Relaxed structures from a DFT study of HCl adsorbed on hydroxylated rutile SnO2(110), with 4.7 terminal OH and 4.7 bridging OH per nm²

They can include metastable forms and reference structures, such as a clean host or a free molecule. Learned potentials proposed many of the starting structures, and made any amorphous part.

A slab (ClH25O108Sn48), relaxed in r2SCAN+rVV10 with the first 90 atoms held:
182
Lattice="11.7086 0 0 4.0184 10.9974 0 0 0 32" pbc="T T F"
H 0.828 0.143 5.003
H 3.453 1.976 5.006
H 6.062 3.806 5
H 8.692 5.643 5.003
H 11.317 7.475 5.007
H 13.927 9.304 5.001
O 2.922 1.295 5.444
O 5.537 3.125 5.444
O 8.164 4.962 5.444
O 10.786 6.794 5.445
O 13.402 8.622 5.445
O 4.319 10.459 5.444
H 6.565 1.755 5.693
H 9.187 3.588 5.692
H 11.807 5.422 5.694
H 2.718 7.256 5.695
H 5.341 9.089 5.694
H 7.963 10.921 5.693
O 7.095 1.01 6.107
O 9.716 2.843 6.107
O 12.337 4.676 6.109
O 3.249 6.51 6.108
O 5.871 8.343 6.108
O 8.492 10.176 6.108
O 9.669 0.12 7.24
O 12.29 1.953 7.241
O 3.202 3.786 7.242
O 5.824 5.619 7.24
O 8.445 7.452 7.241
O 11.066 9.284 7.242
Sn 2.659 1.777 7.392
Sn 5.279 3.61 7.392
Sn 7.901 5.443 7.391
Sn 10.522 7.275 7.392
Sn 13.143 9.109 7.392
Sn 4.056 10.942 7.392
Sn 8.5 1.793 7.465
Sn 11.122 3.626 7.466
Sn 2.034 5.459 7.466
Sn 4.655 7.292 7.465
Sn 7.277 9.125 7.465
Sn 9.898 10.958 7.466
O 4.719 1.633 7.638
O 7.339 3.466 7.635
O 9.961 5.299 7.638
O 12.582 7.132 7.638
O 3.494 8.965 7.635
O 6.116 10.798 7.637
O 7.262 0.776 8.745
O 9.883 2.609 8.745
O 12.504 4.442 8.746
O 3.417 6.274 8.745
O 6.038 8.107 8.745
O 8.659 9.94 8.746
O 11.658 0.071 9.449
O 2.571 1.904 9.449
O 5.192 3.738 9.449
O 7.813 5.571 9.449
O 10.434 7.403 9.45
O 13.056 9.236 9.45
Sn 1.314 0.911 10.747
O 5.114 1.058 10.712
Sn 3.936 2.744 10.747
O 7.735 2.891 10.712
Sn 6.556 4.577 10.747
O 10.356 4.724 10.713
Sn 9.178 6.41 10.747
O 12.977 6.557 10.713
Sn 11.799 8.243 10.747
O 3.89 8.39 10.713
Sn 14.42 10.076 10.748
O 6.511 10.223 10.714
Sn 7.173 0.904 10.802
Sn 9.794 2.737 10.802
Sn 12.415 4.57 10.802
Sn 3.328 6.403 10.802
Sn 5.949 8.236 10.802
Sn 8.57 10.069 10.803
O 9.226 0.759 10.857
O 11.847 2.592 10.857
O 2.76 4.425 10.857
O 5.381 6.258 10.858
O 8.002 8.091 10.858
O 10.623 9.924 10.857
O 2.657 1.782 12.054
O 5.278 3.615 12.054
O 7.899 5.448 12.054
O 10.52 7.28 12.055
O 13.141 9.114 12.055
O 4.054 10.947 12.054
O 7.122 0.973 12.849
O 9.741 2.807 12.846
O 12.365 4.644 12.845
O 3.281 6.477 12.849
O 5.898 8.304 12.849
O 8.522 10.139 12.848
O 9.639 0.165 14.047
O 12.262 2 14.043
O 3.174 3.831 14.04
O 11.039 9.329 14.048
Sn 11.694 0.02 14.098
Sn 2.608 1.853 14.101
Sn 5.226 3.684 14.102
Sn 11.085 3.679 14.145
Sn 7.848 5.518 14.098
Sn 13.711 5.513 14.148
O 5.793 5.663 14.05
Sn 10.472 7.351 14.102
O 8.42 7.496 14.051
Sn 13.092 9.184 14.102
Sn 5.844 0.013 14.159
O 4.666 1.698 14.186
Sn 8.462 1.845 14.154
O 7.285 3.531 14.189
O 9.908 5.365 14.19
O 12.53 7.197 14.194
Sn 4.618 7.345 14.165
O 3.441 9.031 14.183
Sn 7.242 9.178 14.153
O 6.063 10.865 14.189
O 9.826 2.693 15.446
O 12.448 4.527 15.443
O 5.992 8.18 15.448
O 7.209 0.855 15.458
O 3.349 6.351 15.463
O 8.61 10.012 15.452
O 11.603 0.147 16.149
O 2.522 1.988 16.156
O 5.136 3.804 16.159
O 7.769 5.631 16.153
O 10.397 7.469 16.165
O 13.004 9.298 16.16
O 3.838 8.455 17.217
O 6.464 10.283 17.25
O 5.061 1.12 17.266
O 7.693 2.955 17.283
O 10.313 4.792 17.281
Sn 1.285 0.952 17.426
Sn 6.521 4.623 17.434
Sn 9.138 6.461 17.427
O 12.914 6.601 17.355
Sn 11.769 8.296 17.449
Sn 14.392 10.122 17.435
Sn 7.12 0.976 17.52
Sn 3.9 2.793 17.454
Sn 9.745 2.802 17.498
Sn 12.37 4.622 17.488
Sn 3.284 6.48 17.53
Sn 5.894 8.31 17.505
Sn 8.518 10.141 17.512
O 11.82 2.625 17.622
O 5.363 6.297 17.635
O 9.201 0.8 17.66
O 2.724 4.471 17.67
O 7.973 8.131 17.654
O 10.597 9.963 17.66
O 2.674 1.741 18.787
O 5.311 3.582 18.792
O 7.928 5.416 18.791
O 10.519 7.271 18.808
O 13.178 9.075 18.798
O 4.088 10.906 18.785
H 3.199 1.008 19.225
H 5.834 2.842 19.223
H 8.454 4.684 19.218
H 13.716 8.343 19.229
H 4.624 10.157 19.197
H 11.009 6.563 19.282
O 3.132 7.071 19.446
O 5.608 8.791 19.443
O 6.857 1.456 19.463
O 9.564 3.314 19.454
O 11.994 4.897 19.506
O 8.264 10.622 19.457
H 11.287 4.272 19.766
H 5.003 8.138 19.833
H 6.32 0.782 19.905
H 7.757 9.939 19.918
H 9.122 2.624 19.967
H 2.961 6.343 20.08
H 13.019 4.721 20.352
Cl 2.46 4.59 21.224

A slab (ClH25O108Sn48), relaxed in r2SCAN+rVV10 with the first 90 atoms held:
182
Lattice="11.7086 0 0 4.0184 10.9974 0 0 0 32" pbc="T T F"
H 0.828 0.143 5.003
H 3.453 1.976 5.006
H 6.062 3.806 5
H 8.692 5.643 5.003
H 11.317 7.475 5.007
H 13.927 9.304 5.001
O 2.922 1.295 5.444
O 5.537 3.125 5.444
O 8.164 4.962 5.444
O 10.786 6.794 5.445
O 13.402 8.622 5.445
O 4.319 10.459 5.444
H 6.565 1.755 5.693
H 9.187 3.588 5.692
H 11.807 5.422 5.694
H 2.718 7.256 5.695
H 5.341 9.089 5.694
H 7.963 10.921 5.693
O 7.095 1.01 6.107
O 9.716 2.843 6.107
O 12.337 4.676 6.109
O 3.249 6.51 6.108
O 5.871 8.343 6.108
O 8.492 10.176 6.108
O 9.669 0.12 7.24
O 12.29 1.953 7.241
O 3.202 3.786 7.242
O 5.824 5.619 7.24
O 8.445 7.452 7.241
O 11.066 9.284 7.242
Sn 2.659 1.777 7.392
Sn 5.279 3.61 7.392
Sn 7.901 5.443 7.391
Sn 10.522 7.275 7.392
Sn 13.143 9.109 7.392
Sn 4.056 10.942 7.392
Sn 8.5 1.793 7.465
Sn 11.122 3.626 7.466
Sn 2.034 5.459 7.466
Sn 4.655 7.292 7.465
Sn 7.277 9.125 7.465
Sn 9.898 10.958 7.466
O 4.719 1.633 7.638
O 7.339 3.466 7.635
O 9.961 5.299 7.638
O 12.582 7.132 7.638
O 3.494 8.965 7.635
O 6.116 10.798 7.637
O 7.262 0.776 8.745
O 9.883 2.609 8.745
O 12.504 4.442 8.746
O 3.417 6.274 8.745
O 6.038 8.107 8.745
O 8.659 9.94 8.746
O 11.658 0.071 9.449
O 2.571 1.904 9.449
O 5.192 3.738 9.449
O 7.813 5.571 9.449
O 10.434 7.403 9.45
O 13.056 9.236 9.45
Sn 1.314 0.911 10.747
O 5.114 1.058 10.712
Sn 3.936 2.744 10.747
O 7.735 2.891 10.712
Sn 6.556 4.577 10.747
O 10.356 4.724 10.713
Sn 9.178 6.41 10.747
O 12.977 6.557 10.713
Sn 11.799 8.243 10.747
O 3.89 8.39 10.713
Sn 14.42 10.076 10.748
O 6.511 10.223 10.714
Sn 7.173 0.904 10.802
Sn 9.794 2.737 10.802
Sn 12.415 4.57 10.802
Sn 3.328 6.403 10.802
Sn 5.949 8.236 10.802
Sn 8.57 10.069 10.803
O 9.226 0.759 10.857
O 11.847 2.592 10.857
O 2.76 4.425 10.857
O 5.381 6.258 10.858
O 8.002 8.091 10.858
O 10.623 9.924 10.857
O 2.657 1.782 12.054
O 5.278 3.615 12.054
O 7.899 5.448 12.054
O 10.52 7.28 12.055
O 13.141 9.114 12.055
O 4.054 10.947 12.054
O 7.124 0.971 12.846
O 9.746 2.803 12.843
O 12.371 4.64 12.844
O 5.897 8.3 12.849
O 8.524 10.138 12.847
O 3.287 6.472 12.852
O 12.263 1.999 14.047
O 3.177 3.831 14.046
Sn 11.696 0.016 14.095
O 9.64 0.163 14.057
Sn 8.464 1.846 14.148
Sn 2.611 1.851 14.098
Sn 5.23 3.683 14.102
Sn 11.089 3.679 14.14
Sn 7.851 5.518 14.103
Sn 13.715 5.513 14.147
O 5.795 5.663 14.064
Sn 10.474 7.348 14.106
O 8.422 7.493 14.056
Sn 13.092 9.18 14.104
O 11.04 9.327 14.053
Sn 5.846 0.012 14.159
O 4.668 1.698 14.182
O 7.288 3.532 14.184
O 9.912 5.361 14.185
O 12.532 7.193 14.187
Sn 4.616 7.343 14.173
O 3.44 9.028 14.179
Sn 7.242 9.175 14.151
O 6.065 10.864 14.183
O 9.819 2.711 15.441
O 12.446 4.538 15.442
O 5.987 8.183 15.448
O 8.609 10.012 15.446
O 7.208 0.869 15.451
O 3.334 6.357 15.477
O 11.615 0.129 16.142
O 2.529 1.985 16.151
O 5.149 3.8 16.159
O 7.793 5.617 16.166
O 10.417 7.442 16.168
O 13.015 9.264 16.164
O 3.84 8.446 17.231
O 6.472 10.28 17.246
O 5.064 1.117 17.259
O 7.703 2.961 17.302
Sn 1.295 0.941 17.418
Sn 3.911 2.783 17.444
Sn 6.525 4.625 17.439
O 10.34 4.793 17.351
Sn 14.396 10.118 17.426
Sn 7.124 0.98 17.513
Sn 9.752 2.795 17.49
Sn 12.386 4.594 17.483
Sn 9.15 6.463 17.451
O 12.902 6.575 17.457
Sn 5.895 8.309 17.506
Sn 11.763 8.296 17.469
Sn 8.53 10.129 17.506
O 9.206 0.799 17.634
O 11.823 2.604 17.561
O 5.365 6.294 17.634
Sn 3.284 6.477 17.555
O 7.961 8.127 17.625
O 10.606 9.984 17.617
O 2.735 4.46 17.677
O 2.684 1.733 18.785
O 5.315 3.572 18.795
O 7.927 5.418 18.808
O 10.44 7.396 18.771
O 13.161 9.13 18.794
O 4.092 10.908 18.779
H 3.211 0.991 19.207
H 5.845 2.827 19.215
H 4.624 10.159 19.197
H 8.445 4.703 19.255
H 13.657 8.432 19.295
O 5.62 8.796 19.444
O 8.274 10.618 19.448
O 6.864 1.457 19.457
O 9.639 3.255 19.468
O 3.203 7.039 19.479
O 12.143 4.408 19.575
H 10.859 7.12 19.657
H 11.29 3.934 19.75
H 6.346 0.772 19.904
H 5.036 8.137 19.855
H 7.777 9.932 19.914
H 9.219 2.553 19.982
H 2.609 6.537 20.059
H 12.147 5.26 20.159
Cl 12.087 6.829 21.081
